Relaxed surfaces of LuHfB4 (P6/mmm)

Miller indices refer to the conventional cell with roughly a = 3.2 Å, c = 7.2 Å. A slab's termination, or an adsorbate's site, needn't be the most stable one. Unless it was free, the lattice is the bulk crystal's, which may come from another functional.

A (0001) slab (16 B, 4 Hf and 4 Lu atoms), relaxed in r2SCAN:
24
Lattice="3.1738 0 0 0 5.4972 0 0 0 29.6126" pbc="T T F"
Lu 0 0 7.728
B 1.587 0.939 9.492
B 0 1.839 9.504
B 0 3.658 9.504
B 1.587 4.558 9.492
Hf 0 0 11.202
Hf 1.587 2.749 11.206
B 1.587 0.92 12.942
B 0 1.834 12.939
B 0 3.663 12.939
B 1.587 4.577 12.942
Lu 0 0 14.793
Lu 1.587 2.749 14.82
B 1.587 0.914 16.674
B 0 1.829 16.671
B 0 3.669 16.671
B 1.587 4.583 16.674
Hf 0 0 18.407
Hf 1.587 2.749 18.411
B 1.587 0.91 20.108
B 0 1.809 20.121
B 0 3.688 20.121
B 1.587 4.587 20.108
Lu 1.587 2.749 21.885

A (0001) slab (8 B, 2 Hf and 2 Lu atoms), relaxed in r2SCAN with the first 6 atoms held:
12
Lattice="3.1738 0 0 -1.5869 2.7486 0 0 0 27.7454" pbc="T T F"
B 1.587 0.916 11.072
B 0 1.832 11.072
Lu 0 0 12.939
B 1.587 0.916 14.806
B 0 1.832 14.806
Hf 0 0 16.532
B 1.587 0.916 7.713
B 0 1.832 7.713
Hf 0 0 9.296
B 1.587 0.916 18.269
B 0 1.832 18.269
Lu 0 0 20.106

A (10-12) slab (20 B, 5 Hf and 5 Lu atoms), relaxed in r2SCAN:
30
Lattice="3.1738 0 0 0 9.0478 0 0 0 24.786" pbc="T T F"
B 1.587 3.719 7.819
Lu 0 5.73 7.882
B 0 8.442 7.893
Hf 1.587 1.175 8.048
B 0 3.145 8.313
B 1.587 7.818 8.451
B 0 1.981 9.812
B 1.587 6.624 9.857
Lu 1.587 4.054 10.236
Hf 0 8.541 10.265
B 1.587 1.429 10.522
B 0 6.066 10.579
B 1.587 0.329 12.008
B 0 4.956 12.051
Lu 0 2.368 12.393
Hf 1.587 6.892 12.393
B 0 8.827 12.735
B 1.587 4.407 12.778
B 0 7.717 14.207
B 1.587 3.307 14.264
Hf 0 5.242 14.521
Lu 1.587 0.682 14.55
B 1.587 7.159 14.929
B 0 2.755 14.974
B 1.587 5.966 16.335
B 0 1.59 16.473
Hf 1.587 3.56 16.738
B 0 5.342 16.893
Lu 0 8.053 16.904
B 1.587 1.016 16.967

A (10-13) slab (48 B, 12 Hf and 12 Lu atoms), relaxed in r2SCAN:
72
Lattice="6.3477 0 0 1.5869 10.9379 0 0 0 26.0752" pbc="T T F"
Lu 6.348 0.328 7.631
B 3.173 2.714 8.067
B 6.346 2.714 8.076
B 1.599 2.005 8.531
B 4.749 2.005 8.531
Hf 1.587 4.401 8.55
Hf 4.759 4.401 8.551
B 1.588 6.9 8.83
B 4.758 6.908 8.823
B 3.178 6.264 9.198
B 6.344 6.253 9.187
Lu 3.166 8.85 9.319
Lu 6.354 8.849 9.322
B 1.601 0.548 9.606
B 4.747 0.55 9.608
B 1.587 10.796 10.183
B 4.76 10.775 10.194
Hf 3.173 2.334 10.404
Hf 6.348 2.335 10.414
B 3.172 4.842 10.432
B 6.35 4.852 10.443
B 1.587 4.175 11.034
B 4.76 4.178 11.033
Lu 1.585 6.798 11.252
Lu 4.761 6.796 11.257
B 1.589 9.393 11.384
B 4.759 9.404 11.396
B 3.175 8.705 11.992
B 6.347 8.704 11.988
Hf 1.589 0.264 12.143
Hf 4.759 0.264 12.141
B 1.587 2.792 12.262
B 4.761 2.797 12.264
B 3.172 2.106 12.858
B 6.349 2.113 12.869
Lu 3.176 4.725 13.041
Lu 6.346 4.718 13.034
B 3.173 7.33 13.206
B 6.349 7.337 13.218
B 4.76 6.646 13.811
B 1.587 6.65 13.813
Hf 1.585 9.179 13.932
Hf 4.763 9.179 13.934
B 3.175 0.739 14.088
B 6.347 0.738 14.083
B 1.585 0.05 14.691
B 4.763 0.039 14.679
Lu 1.589 2.644 14.823
Lu 4.76 2.647 14.818
B 1.587 5.268 15.041
B 4.761 5.265 15.043
B 3.172 4.591 15.632
B 6.35 4.601 15.643
Hf 3.173 7.108 15.661
Hf 6.348 7.109 15.671
B 3.174 9.584 15.892
B 6.348 9.606 15.881
B 1.572 8.895 16.469
B 4.775 8.893 16.467
Lu 3.168 0.594 16.753
Lu 6.355 0.593 16.757
B 3.178 3.19 16.888
B 6.344 3.179 16.878
B 1.586 2.543 17.246
B 4.763 2.535 17.252
Hf 1.587 5.042 17.525
Hf 4.762 5.042 17.525
B 1.575 7.438 17.545
B 4.772 7.438 17.545
B 3.176 6.729 17.999
B 6.349 6.729 18.008
Lu 3.174 9.115 18.445

A (11-24) slab (36 B, 9 Hf and 9 Lu atoms), relaxed in r2SCAN:
54
Lattice="5.4972 0 0 0 9.5883 0 0 0 24.8485" pbc="T T F"
Lu 0 5.508 7.595
Hf 0 0.609 7.743
B 0.808 2.914 7.809
B 4.689 2.914 7.809
B 0.842 7.927 7.907
B 4.655 7.927 7.907
B 1.848 1.858 8.761
B 3.649 1.858 8.761
Lu 2.749 4.321 8.771
Hf 2.749 9.099 8.834
B 1.821 6.81 8.881
B 3.676 6.81 8.881
B 0.908 0.836 10.014
B 4.589 0.836 10.014
Lu 0 3.31 10.099
B 0.916 5.738 10.066
B 4.581 5.738 10.066
Hf 0 8.071 10.147
Lu 2.749 2.241 11.205
B 1.839 4.676 11.246
B 3.658 4.676 11.246
Hf 2.749 7.009 11.232
B 1.844 9.367 11.184
B 3.653 9.367 11.184
Lu 0 1.184 12.424
Hf 0 5.978 12.424
B 0.927 8.323 12.397
B 4.57 8.323 12.397
B 0.927 3.633 12.451
B 4.57 3.633 12.451
Lu 2.749 0.127 13.644
Hf 2.749 4.947 13.616
B 1.839 7.28 13.602
B 3.658 7.28 13.602
B 1.844 2.589 13.665
B 3.653 2.589 13.665
Hf 0 3.885 14.702
Lu 0 8.646 14.749
B 0.908 1.532 14.835
B 4.589 1.532 14.835
B 0.916 6.217 14.783
B 4.581 6.217 14.783
Hf 2.749 2.857 16.015
B 1.821 5.146 15.968
B 3.676 5.146 15.968
B 1.848 0.509 16.087
B 3.649 0.509 16.087
Lu 2.749 7.635 16.078
B 0.842 4.029 16.941
B 4.655 4.029 16.941
B 0.808 9.042 17.039
B 4.689 9.042 17.039
Hf 0 1.758 17.105
Lu 0 6.448 17.253
